Relaxed crystal structures

MnRhSi (Ima2), relaxed in r2SCAN:
{"group": "Ima2", "cell": {"a": 7.029, "b": 11.012, "c": 6.389}, "sites": [["Mn", "4b", 0.25, 0.1955, 0.308], ["Mn", "4b", 0.25, 0.7878, 0.2969], ["Mn", "4b", 0.25, 0.991, 0.9167], ["Rh", "8c", 0.0219, 0.3711, 0.1398], ["Rh", "4a", 0, 0, 0.2523], ["Si", "8c", 0.007, 0.1667, 0.0092], ["Si", "4b", 0.25, 0.9823, 0.5115]]}

MnNiSb (P63mc), relaxed in r2SCAN:
{"group": "P6_3mc", "cell": {"a": 4.175, "c": 6.734}, "sites": [["Mn", "2a", 0, 0, 0], ["Ni", "2b", "1/3", "2/3", 0.6329], ["Sb", "2b", "1/3", "2/3", 0.2568]]}

MnRuAs (Ima2), relaxed in r2SCAN:
{"group": "Ima2", "cell": {"a": 7.214, "b": 11.267, "c": 6.52}, "sites": [["Mn", "4b", 0.25, 0.1956, 0.31], ["Mn", "4b", 0.25, 0.7912, 0.3019], ["Mn", "4b", 0.25, 0.9945, 0.9138], ["Ru", "8c", 0.0197, 0.3715, 0.1401], ["Ru", "4a", 0, 0, 0.2536], ["As", "8c", 0.0017, 0.1668, 0.0108], ["As", "4b", 0.25, 0.9852, 0.5113]]}

MnPtGa (Ima2), relaxed in r2SCAN:
{"group": "Ima2", "cell": {"a": 7.16, "b": 11.423, "c": 6.737}, "sites": [["Mn", "4b", 0.25, 0.1885, 0.31], ["Mn", "4b", 0.25, 0.774, 0.2705], ["Mn", "4b", 0.25, 0.9903, 0.9159], ["Pt", "8c", 0.0414, 0.3713, 0.1438], ["Pt", "4a", 0, 0, 0.2456], ["Ga", "8c", 0.0072, 0.1685, 0.0061], ["Ga", "4b", 0.25, 0.9632, 0.5083]]}

MnCuSn (P63mc), relaxed in r2SCAN:
{"group": "P6_3mc", "cell": {"a": 4.31, "c": 6.608}, "sites": [["Mn", "2a", 0, 0, 0], ["Cu", "2b", "1/3", "2/3", 0.6502], ["Sn", "2b", "1/3", "2/3", 0.2572]]}
